Relaxed surfaces of Nd2Ni2Rh (Cmce)

Miller indices refer to the conventional cell with roughly a = 5.1 Å, b = 9.6 Å, c = 8.0 Å. A slab's termination, or an adsorbate's site, needn't be the most stable one. Unless it was free, the lattice is the bulk crystal's, which may come from another functional.

A (010) slab with C added as an adsorbate (1 C, 8 Nd, 8 Ni and 4 Rh atoms), relaxed in RPBE with the first 10 atoms held:
21
Lattice="5.0831 0 0 0 8.083 0 0 0 23.4401" pbc="T T F"
Nd 2.542 0.557 6.531
Nd 0 3.484 6.531
Ni 1.271 6.062 7.222
Ni 3.812 6.062 7.222
Rh 2.542 4.047 8.064
Rh 0 8.078 8.064
Ni 1.271 2.021 8.866
Ni 3.812 2.021 8.866
Nd 0 4.842 9.596
Nd 2.542 7.283 9.596
Nd 0.002 0.81 11.345
Nd 2.543 3.24 11.396
Ni 1.25 6.032 12.083
Ni 3.837 6.032 12.083
Rh 2.544 8.043 12.776
Rh 0.002 4.012 12.985
Ni 1.253 1.968 13.897
Ni 3.836 1.968 13.896
Nd 2.544 4.665 14.426
C 2.544 0.758 14.55
Nd 0.003 7.615 14.597

A (010) slab with C added as an adsorbate (1 C, 8 Nd, 8 Ni and 4 Rh atoms), relaxed in RPBE with the first 10 atoms held:
21
Lattice="5.0831 0 0 0 8.083 0 0 0 23.4401" pbc="T T F"
Nd 2.542 0.557 6.531
Nd 0 3.484 6.531
Ni 1.271 6.062 7.222
Ni 3.812 6.062 7.222
Rh 2.542 4.047 8.064
Rh 0 8.078 8.064
Ni 1.271 2.021 8.866
Ni 3.812 2.021 8.866
Nd 0 4.842 9.596
Nd 2.542 7.283 9.596
Nd 0 0.828 11.337
Nd 2.542 3.282 11.368
Ni 1.247 6.043 12.198
Ni 3.836 6.043 12.198
Rh 2.542 0.208 12.823
Rh 0 3.963 12.851
C 2.542 6.508 13.528
Ni 1.241 2.028 13.789
Ni 3.843 2.028 13.789
Nd 0 7.37 14.445
Nd 2.542 4.378 14.697

A (010) slab (8 Nd, 8 Ni and 4 Rh atoms), relaxed in RPBE with the first 10 atoms held:
20
Lattice="5.0831 0 0 0 8.083 0 0 0 23.4401" pbc="T T F"
Nd 2.542 0.557 6.531
Nd 0 3.484 6.531
Ni 1.271 6.062 7.222
Ni 3.812 6.062 7.222
Rh 2.542 4.047 8.064
Rh 0 8.078 8.064
Ni 1.271 2.021 8.866
Ni 3.812 2.021 8.866
Nd 0 4.842 9.596
Nd 2.542 7.283 9.596
Nd 0 0.805 11.342
Nd 2.542 3.238 11.341
Ni 1.271 6.064 12.079
Ni 3.813 6.064 12.079
Rh 2.542 0.011 12.872
Rh 0 4.033 12.87
Ni 1.271 2.022 13.718
Ni 3.812 2.022 13.718
Nd 2.542 4.599 14.404
Nd 0 7.531 14.406

A (010) slab with H added as an adsorbate (1 H, 8 Nd, 8 Ni and 4 Rh atoms), relaxed in r2SCAN with the first 10 atoms held:
21
Lattice="4.9556 0 0 0 7.9737 0 0 0 23.3193" pbc="T T F"
Nd 2.478 0.519 6.505
Nd 0 3.468 6.505
Ni 1.239 5.98 7.235
Ni 3.717 5.98 7.235
Rh 0 0.009 8.021
Rh 2.478 3.978 8.021
Ni 1.239 1.993 8.837
Ni 3.717 1.993 8.837
Nd 0 4.765 9.552
Nd 2.478 7.195 9.552
Nd 0.002 0.792 11.285
Nd 2.48 3.216 11.27
Ni 1.243 6.006 11.963
Ni 3.721 6.006 11.962
Rh 0.005 4.019 12.783
Rh 2.482 7.941 12.886
Ni 1.222 2.044 13.646
Ni 3.745 2.042 13.646
H 2.484 1.136 14.325
Nd 2.486 4.564 14.304
Nd 0.006 7.414 14.325

A (010) slab with H added as an adsorbate (1 H, 8 Nd, 8 Ni and 4 Rh atoms), relaxed in r2SCAN with the first 10 atoms held:
21
Lattice="4.9556 0 0 0 7.9737 0 0 0 23.3193" pbc="T T F"
Nd 2.478 0.519 6.505
Nd 0 3.468 6.505
Ni 1.239 5.98 7.235
Ni 3.717 5.98 7.235
Rh 0 0.009 8.021
Rh 2.478 3.978 8.021
Ni 1.239 1.993 8.837
Ni 3.717 1.993 8.837
Nd 0 4.765 9.552
Nd 2.478 7.195 9.552
Nd 0 0.831 11.274
Nd 2.478 3.222 11.284
Ni 1.25 5.951 11.942
Ni 3.706 5.951 11.942
Rh 2.478 7.936 12.774
Rh 0 3.998 12.91
Ni 1.237 1.933 13.6
Ni 3.718 1.933 13.6
Nd 0 7.249 14.24
Nd 2.478 4.381 14.416
H 0 4.774 14.59

A (010) slab with H added as an adsorbate (1 H, 8 Nd, 8 Ni and 4 Rh atoms), relaxed in r2SCAN with the first 10 atoms held:
21
Lattice="4.9556 0 0 0 7.9737 0 0 0 23.3193" pbc="T T F"
Nd 2.478 0.519 6.505
Nd 0 3.468 6.505
Ni 1.239 5.98 7.235
Ni 3.717 5.98 7.235
Rh 0 0.009 8.021
Rh 2.478 3.978 8.021
Ni 1.239 1.993 8.837
Ni 3.717 1.993 8.837
Nd 0 4.765 9.552
Nd 2.478 7.195 9.552
Nd 0.003 0.787 11.27
Nd 2.473 3.205 11.272
Ni 1.236 5.984 12.033
Ni 3.714 5.983 11.993
Rh 2.474 0.042 12.74
Rh 0 3.95 12.739
Ni 1.238 1.996 13.613
Ni 3.716 1.996 13.613
Nd 2.606 4.56 14.334
Nd 4.823 7.407 14.326
H 3.727 5.989 15.769

A (010) slab with S added as an adsorbate (8 Nd, 8 Ni, 4 Rh and 1 S atoms), relaxed in r2SCAN with the first 10 atoms held:
21
Lattice="4.9556 0 0 0 7.9737 0 0 0 23.3193" pbc="T T F"
Nd 2.478 0.519 6.505
Nd 0 3.468 6.505
Ni 1.239 5.98 7.235
Ni 3.717 5.98 7.235
Rh 0 0.009 8.021
Rh 2.478 3.978 8.021
Ni 1.239 1.993 8.837
Ni 3.717 1.993 8.837
Nd 0 4.765 9.552
Nd 2.478 7.195 9.552
Nd 0 0.707 11.304
Nd 2.478 3.146 11.262
Ni 1.227 5.925 12.038
Ni 3.732 5.925 12.038
Rh 2.48 0.023 12.615
Rh 0.002 3.877 12.731
Ni 1.241 1.929 13.599
Ni 3.719 1.929 13.6
Nd 2.481 4.532 14.326
Nd 0.005 7.486 14.621
S 2.483 6.753 15.873

A (010) slab with S added as an adsorbate (8 Nd, 8 Ni, 4 Rh and 1 S atoms), relaxed in r2SCAN with the first 10 atoms held:
21
Lattice="4.9556 0 0 0 7.9737 0 0 0 23.3193" pbc="T T F"
Nd 2.478 0.519 6.505
Nd 0 3.468 6.505
Ni 1.239 5.98 7.235
Ni 3.717 5.98 7.235
Rh 0 0.009 8.021
Rh 2.478 3.978 8.021
Ni 1.239 1.993 8.837
Ni 3.717 1.993 8.837
Nd 0 4.765 9.552
Nd 2.478 7.195 9.552
Nd 0 0.792 11.322
Nd 2.478 3.171 11.296
Ni 1.232 5.989 11.975
Ni 3.723 5.989 11.975
Rh 2.478 0.003 12.722
Rh 0 3.987 12.757
Ni 1.202 2.046 13.725
Ni 3.754 2.046 13.725
Nd 2.478 4.535 14.313
Nd 0 7.472 14.421
S 2.478 0.841 15.097

A (010) slab with H added as an adsorbate (1 H, 16 Nd, 16 Ni and 8 Rh atoms), relaxed in r2SCAN with the first 20 atoms held:
41
Lattice="4.9556 7.9737 0 -4.9556 7.9737 0 0 0 23.3193" pbc="T T F"
Nd 0 3.468 6.505
Nd -2.478 8.493 6.505
Nd 2.478 8.493 6.505
Nd 0 11.441 6.505
Ni -3.717 5.98 7.235
Ni -1.239 5.98 7.235
Ni 1.239 5.98 7.235
Ni 3.717 5.98 7.235
Rh 0 0.009 8.021
Rh 0 7.983 8.021
Rh -2.478 11.952 8.021
Rh 2.478 11.952 8.021
Ni -1.239 1.993 8.837
Ni 1.239 1.993 8.837
Ni -1.239 9.967 8.837
Ni 1.239 9.967 8.837
Nd 0 4.765 9.552
Nd -2.478 7.195 9.552
Nd 2.478 7.195 9.552
Nd 0 12.739 9.552
Nd 0.02 0.791 11.284
Nd -0.017 8.765 11.285
Nd -2.476 11.194 11.284
Nd 2.479 11.177 11.268
Ni -3.71 6.006 11.98
Ni -1.239 6.005 11.98
Ni 1.239 5.986 11.967
Ni -1.232 13.96 11.967
Rh -0.004 4.008 12.791
Rh 2.481 7.981 12.769
Rh 0.011 11.982 12.792
Rh -2.474 7.934 12.922
Ni -1.236 2.004 13.588
Ni 1.243 9.978 13.588
Ni 1.219 2.039 13.669
Ni -1.213 10.013 13.669
Nd -2.472 4.548 14.309
Nd 2.482 4.531 14.322
Nd 0.083 7.443 14.328
Nd -0.072 15.416 14.328
H -2.473 9.09 14.355

A (010) slab with H added as an adsorbate (1 H, 16 Nd, 16 Ni and 8 Rh atoms), relaxed in r2SCAN with the first 20 atoms held:
41
Lattice="4.9556 7.9737 0 -4.9556 7.9737 0 0 0 23.3193" pbc="T T F"
Nd 0 3.468 6.505
Nd -2.478 8.493 6.505
Nd 2.478 8.493 6.505
Nd 0 11.441 6.505
Ni -3.717 5.98 7.235
Ni -1.239 5.98 7.235
Ni 1.239 5.98 7.235
Ni 3.717 5.98 7.235
Rh 0 0.009 8.021
Rh 0 7.983 8.021
Rh -2.478 11.952 8.021
Rh 2.478 11.952 8.021
Ni -1.239 1.993 8.837
Ni 1.239 1.993 8.837
Ni -1.239 9.967 8.837
Ni 1.239 9.967 8.837
Nd 0 4.765 9.552
Nd -2.478 7.195 9.552
Nd 2.478 7.195 9.552
Nd 0 12.739 9.552
Nd 0 0.808 11.282
Nd 0 8.755 11.282
Nd -2.524 11.179 11.277
Nd 2.524 11.179 11.277
Ni -1.25 5.993 12.019
Ni 1.25 5.993 12.019
Ni -1.234 13.94 11.988
Ni 1.234 13.94 11.988
Rh 0 11.859 12.622
Rh 0 4.024 12.814
Rh -2.527 7.988 12.809
Rh 2.527 7.988 12.809
Ni -1.245 2.07 13.637
Ni 1.245 2.07 13.637
Ni -1.236 9.917 13.607
Ni 1.236 9.917 13.607
Nd 0 7.322 14.291
Nd 0 15.432 14.326
Nd -2.779 4.501 14.356
Nd 2.779 4.501 14.356
H 0 13.352 15.469

A (010) slab with H added as an adsorbate (1 H, 16 Nd, 16 Ni and 8 Rh atoms), relaxed in r2SCAN with the first 20 atoms held:
41
Lattice="4.9556 7.9737 0 -4.9556 7.9737 0 0 0 23.3193" pbc="T T F"
Nd 0 3.468 6.505
Nd -2.478 8.493 6.505
Nd 2.478 8.493 6.505
Nd 0 11.441 6.505
Ni -3.717 5.98 7.235
Ni -1.239 5.98 7.235
Ni 1.239 5.98 7.235
Ni 3.717 5.98 7.235
Rh 0 0.009 8.021
Rh 0 7.983 8.021
Rh -2.478 11.952 8.021
Rh 2.478 11.952 8.021
Ni -1.239 1.993 8.837
Ni 1.239 1.993 8.837
Ni -1.239 9.967 8.837
Ni 1.239 9.967 8.837
Nd 0 4.765 9.552
Nd -2.478 7.195 9.552
Nd 2.478 7.195 9.552
Nd 0 12.739 9.552
Nd 0.001 0.787 11.272
Nd 0.006 8.738 11.271
Nd -2.484 11.196 11.271
Nd 2.477 11.173 11.272
Ni -3.717 5.98 12.008
Ni -1.231 5.967 11.993
Ni 1.239 5.98 12.006
Ni 3.709 5.993 11.993
Rh -2.443 7.992 12.744
Rh -0.034 11.942 12.744
Rh 0.018 3.986 12.806
Rh 2.459 7.975 12.806
Ni -1.239 1.993 13.58
Ni -3.736 9.934 13.588
Ni 1.259 10 13.588
Ni -1.239 9.967 13.813
Nd -2.445 4.525 14.303
Nd -0.033 15.409 14.303
Nd 2.527 4.408 14.392
Nd -0.049 7.552 14.392
H -1.239 9.967 15.341

A (010) slab with S added as an adsorbate (16 Nd, 16 Ni, 8 Rh and 1 S atoms), relaxed in r2SCAN with the first 20 atoms held:
41
Lattice="4.9556 7.9737 0 -4.9556 7.9737 0 0 0 23.3193" pbc="T T F"
Nd 0 3.468 6.505
Nd -2.478 8.493 6.505
Nd 2.478 8.493 6.505
Nd 0 11.441 6.505
Ni -3.717 5.98 7.235
Ni -1.239 5.98 7.235
Ni 1.239 5.98 7.235
Ni 3.717 5.98 7.235
Rh 0 0.009 8.021
Rh 0 7.983 8.021
Rh -2.478 11.952 8.021
Rh 2.478 11.952 8.021
Ni -1.239 1.993 8.837
Ni 1.239 1.993 8.837
Ni -1.239 9.967 8.837
Ni 1.239 9.967 8.837
Nd 0 4.765 9.552
Nd -2.478 7.195 9.552
Nd 2.478 7.195 9.552
Nd 0 12.739 9.552
Nd -0.059 0.759 11.292
Nd 0.059 8.733 11.292
Nd -2.478 11.18 11.262
Nd 2.478 11.172 11.301
Ni -3.705 5.969 12.024
Ni -1.251 5.97 12.024
Ni 1.222 5.96 12.031
Ni -1.222 13.934 12.031
Rh -2.478 8.088 12.548
Rh -0.028 3.956 12.794
Rh 2.477 7.925 12.81
Rh 0.027 11.93 12.794
Ni 1.251 2.036 13.587
Ni 1.222 9.874 13.622
Ni 3.733 9.874 13.622
Ni -1.252 10.01 13.587
Nd 2.478 4.611 14.286
Nd -2.478 4.351 14.434
Nd -4.584 7.471 14.428
Nd -0.372 7.471 14.427
S -2.478 6.556 16.073

A (010) slab (16 Nd, 16 Ni and 8 Rh atoms), relaxed in r2SCAN with the first 20 atoms held:
40
Lattice="4.9556 7.9737 0 -4.9556 7.9737 0 0 0 23.3193" pbc="T T F"
Nd 0 3.468 6.505
Nd -2.478 8.493 6.505
Nd 2.478 8.493 6.505
Nd 0 11.441 6.505
Ni -3.717 5.98 7.235
Ni -1.239 5.98 7.235
Ni 1.239 5.98 7.235
Ni 3.717 5.98 7.235
Rh 0 0.009 8.021
Rh 0 7.983 8.021
Rh -2.478 11.952 8.021
Rh 2.478 11.952 8.021
Ni -1.239 1.993 8.837
Ni 1.239 1.993 8.837
Ni -1.239 9.967 8.837
Ni 1.239 9.967 8.837
Nd 0 4.765 9.552
Nd -2.478 7.195 9.552
Nd 2.478 7.195 9.552
Nd 0 12.739 9.552
Nd 0.001 0.787 11.275
Nd -0.002 8.761 11.275
Nd -2.478 11.172 11.274
Nd 2.478 11.175 11.275
Ni -1.238 5.975 11.987
Ni 1.238 5.978 11.992
Ni 1.238 13.948 11.987
Ni -1.238 13.952 11.992
Rh 0.003 3.985 12.797
Rh -2.478 7.965 12.791
Rh 2.477 7.97 12.791
Rh -0.004 11.958 12.797
Ni -3.718 9.96 13.601
Ni -1.239 9.96 13.601
Ni 1.238 9.963 13.603
Ni 3.717 9.963 13.604
Nd -2.478 4.507 14.317
Nd 2.478 4.507 14.32
Nd -0.004 7.445 14.317
Nd 0.004 15.418 14.317
